Relaxed structures: Fm-3m Tl2PtCl6(100) on P2/c ZnWO4(010)

1 cell of Tl2PtCl6(100) on 2 of ZnWO4(010), with [01-1] along [101]; the film is strained by +1.3% and −3.9% in the plane and +1.9% along its normal. The learned potential PET-MAD placed the film on the substrate, for up to three pairs of terminations. DFT then relaxed up to 6 Å on each side of the interface, with the rest of the substrate held and the rest of the film rigid, and the same atoms of each slab alone.

The interface (24 Cl, 64 O, 4 Pt, 8 Tl, 16 W and 16 Zn atoms), relaxed in r2SCAN+rVV10:
132
Lattice="-4.6198 4.9081 0 -4.7022 -4.9081 0 0 0 57.6" pbc="T T F"
O -5.881 -2.124 7.262
O -8.133 -0.32 7.263
O -3.472 -0.32 7.263
O -5.84 2.785 7.262
Zn -4.698 -3.673 7.798
Zn -4.657 1.235 7.798
W -7.008 -1.222 8.308
W -2.347 -1.222 8.308
O -3.389 -2.722 8.835
O -5.961 0.275 8.835
O -1.3 0.275 8.835
O -3.348 2.187 8.835
O -5.997 -2.158 10.014
O -8.012 -0.292 10.012
O -3.351 -0.292 10.012
O -5.956 2.75 10.014
W -6.982 1.228 10.484
W -2.321 1.228 10.484
Zn -4.673 -1.226 11.228
Zn -4.631 3.682 11.228
O -3.556 -2.929 11.58
O -5.792 0.475 11.582
O -1.131 0.474 11.582
O -3.515 1.979 11.58
O -5.811 -1.978 12.957
O -8.192 -0.476 12.957
O -3.531 -0.476 12.957
O -5.77 2.93 12.957
Zn -4.692 -3.681 13.277
Zn -4.651 1.227 13.277
W -7.002 -1.227 14.068
W -2.341 -1.227 14.068
O -3.368 -2.77 14.508
O -5.975 0.316 14.508
O -1.314 0.316 14.508
O -3.327 2.138 14.508
O -5.995 -2.138 15.708
O -8.008 -0.316 15.708
O -3.347 -0.316 15.708
O -5.954 2.77 15.708
W -6.981 1.227 16.148
W -2.32 1.227 16.148
Zn -4.671 -1.227 16.94
Zn -4.63 3.681 16.94
O -3.552 -2.93 17.259
O -5.791 0.476 17.259
O -1.13 0.476 17.259
O -3.511 1.978 17.259
O -5.811 -1.978 18.646
O -8.192 -0.476 18.646
O -3.531 -0.476 18.646
O -5.77 2.93 18.646
Zn -4.692 -3.681 18.965
Zn -4.651 1.227 18.965
W -7.002 -1.227 19.757
W -2.341 -1.227 19.757
O -3.368 -2.77 20.197
O -5.975 0.316 20.197
O -1.314 0.316 20.197
O -3.327 2.138 20.197
O -5.995 -2.138 21.396
O -8.008 -0.316 21.396
O -3.347 -0.316 21.396
O -5.954 2.77 21.396
W -6.981 1.227 21.837
W -2.32 1.227 21.837
Zn -4.671 -1.227 22.628
Zn -4.63 3.681 22.628
O -3.552 -2.93 22.948
O -5.791 0.476 22.948
O -1.13 0.476 22.948
O -3.511 1.978 22.948
O -5.801 -1.994 24.338
O -8.175 -0.49 24.346
O -3.531 -0.465 24.332
O -5.776 2.939 24.328
Zn -4.684 -3.695 24.676
Zn -4.647 1.239 24.671
W -6.987 -1.247 25.446
W -2.348 -1.222 25.434
O -3.356 -2.761 25.884
O -5.956 0.292 25.888
O -1.314 0.3 25.907
O -3.31 2.139 25.911
O -5.905 2.729 27.044
O -5.959 -2.188 27.108
O -7.998 -0.289 27.081
O -3.359 -0.305 27.109
W -6.94 1.225 27.551
W -2.302 1.202 27.61
Zn -4.603 3.655 28.115
Zn -4.67 -1.249 28.254
O -3.436 -2.813 28.637
O -5.823 0.38 28.644
O -3.443 2.091 28.65
O -1.167 0.304 28.658
Cl -5.697 -2.032 30.703
Tl -8.004 0.43 31.037
Cl -3.245 -2.035 32.953
Pt -5.568 -1.941 33.04
Cl -5.488 0.382 32.989
Cl -0.959 0.64 33.129
Cl -3.189 3.036 33.165
Cl -5.488 -1.891 35.36
Tl -3.223 0.556 35.514
Tl -7.864 0.53 35.561
Cl -5.551 2.987 35.686
Cl -3.238 -1.984 38.009
Cl -0.967 0.408 38.014
Cl -5.489 0.657 38.008
Pt -5.538 2.986 38.011
Cl -3.217 3.042 38.006
Cl -5.539 2.985 40.34
Tl -7.891 0.537 40.465
Tl -3.233 0.533 40.492
Cl -5.581 -1.923 40.621
Pt -5.579 -1.922 42.95
Cl -3.258 -1.866 42.946
Cl -0.828 0.657 42.947
Cl -3.196 2.924 42.948
Cl -5.628 0.408 42.953
Cl -5.582 -1.924 45.285
Tl -3.225 0.535 45.397
Tl -7.893 0.535 45.472
Cl -5.533 2.984 45.608
Cl -3.246 -1.87 47.925
Cl -0.857 0.402 47.938
Cl -5.604 0.65 47.92
Cl -3.206 2.913 47.936
Pt -5.537 2.98 47.947
Tl -3.242 0.512 49.99
Cl -5.548 2.976 50.284

The strained slab of Fm-3m Tl2PtCl6(100) alone (24 Cl, 4 Pt and 8 Tl atoms), relaxed in r2SCAN+rVV10:
36
Lattice="-4.6198 4.9081 0 -4.7022 -4.9081 0 0 0 33.6" pbc="T T F"
Cl -5.581 -1.937 7.014
Tl -7.89 0.515 7.362
Pt -5.574 -1.933 9.341
Cl -3.249 -2.01 9.359
Cl -5.498 0.393 9.358
Cl -0.95 0.65 9.366
Cl -3.197 3.054 9.369
Cl -5.57 -1.928 11.676
Tl -3.225 0.529 11.824
Tl -7.884 0.527 11.886
Cl -5.535 2.983 12.005
Cl -3.233 -1.989 14.331
Cl -0.963 0.403 14.336
Cl -5.485 0.652 14.33
Pt -5.533 2.981 14.332
Cl -3.213 3.037 14.328
Cl -5.535 2.979 16.662
Tl -7.886 0.532 16.787
Tl -3.229 0.528 16.813
Cl -5.577 -1.928 16.943
Pt -5.575 -1.927 19.272
Cl -3.254 -1.871 19.268
Cl -5.624 0.403 19.275
Cl -0.824 0.652 19.269
Cl -3.192 2.919 19.27
Cl -5.577 -1.929 21.606
Tl -3.221 0.53 21.718
Tl -7.888 0.529 21.794
Cl -5.528 2.979 21.93
Cl -3.241 -1.875 24.247
Cl -5.599 0.645 24.241
Cl -0.852 0.397 24.259
Cl -3.202 2.908 24.257
Pt -5.533 2.975 24.269
Tl -3.237 0.506 26.312
Cl -5.544 2.971 26.605
